Relaxed point defects in Ti2Ge3Si (C2221)

Each is one defect in a periodic cell, named by the atoms that it adds and removes. Nearby atoms may have rearranged, and its site needn't be the most stable one. Unless it was free, the lattice is the bulk crystal's, which may come from another functional.

V in place of one Ti atom (Ge24Si8Ti15V), relaxed in PBEsol:
48
Lattice="4.9346 8.4434 0 4.9346 -8.4434 0 -4.9346 0 -8.6752" pbc="T T T"
Ti -1.249 -4.221 -8.673
Ge 3.732 -1.405 -8.66
Ge 1.26 -5.661 -8.65
Ge -1.206 -1.41 -8.643
Ge 1.261 2.81 -8.649
Si 2.466 -4.925 -6.505
Ge 0.001 -3.537 -6.505
Ti 2.471 -2.122 -6.51
Si -0.001 -0.699 -6.503
Si 4.944 -0.694 -6.538
Ge -2.474 0.681 -6.535
Ge 2.467 0.684 -6.502
Ti -0.001 2.095 -6.507
Ti 4.939 2.099 -6.504
Si 2.467 3.522 -6.504
Ge 0.002 4.909 -6.506
Ti 2.465 6.317 -6.507
Ge 3.673 -5.632 -4.362
Ge 1.209 -1.415 -4.359
Ge 6.137 -1.415 -4.371
Ge 3.673 2.808 -4.362
Ti 1.248 -4.222 -4.338
Ge 3.673 -2.812 -4.313
Ti -1.218 0.002 -4.339
Ti 3.717 -0.002 -4.337
Ge 1.202 1.415 -4.304
Ge 6.143 1.415 -4.316
Ti 1.25 4.222 -4.338
Ge 3.673 5.636 -4.313
Ti 2.471 -6.321 -2.165
Ge 4.936 -4.909 -2.169
Si 2.466 -3.518 -2.17
Ti 0.004 -2.099 -2.171
Ti 4.933 -2.095 -2.168
Ge 7.402 -0.684 -2.174
Si 4.934 0.699 -2.172
Ti 2.465 2.127 -2.168
Ge 4.936 3.537 -2.17
Si 2.467 4.922 -2.171
Ge 2.46 -0.681 -2.14
Si 0.009 0.694 -2.138
Ge 6.196 -2.81 -0.026
V 1.207 0 0
Ti 6.152 0 0
Ge 3.728 1.41 -0.032
Ge 8.667 1.405 -0.015
Ti 3.685 4.221 -0.002
Ge 6.195 5.661 -0.025
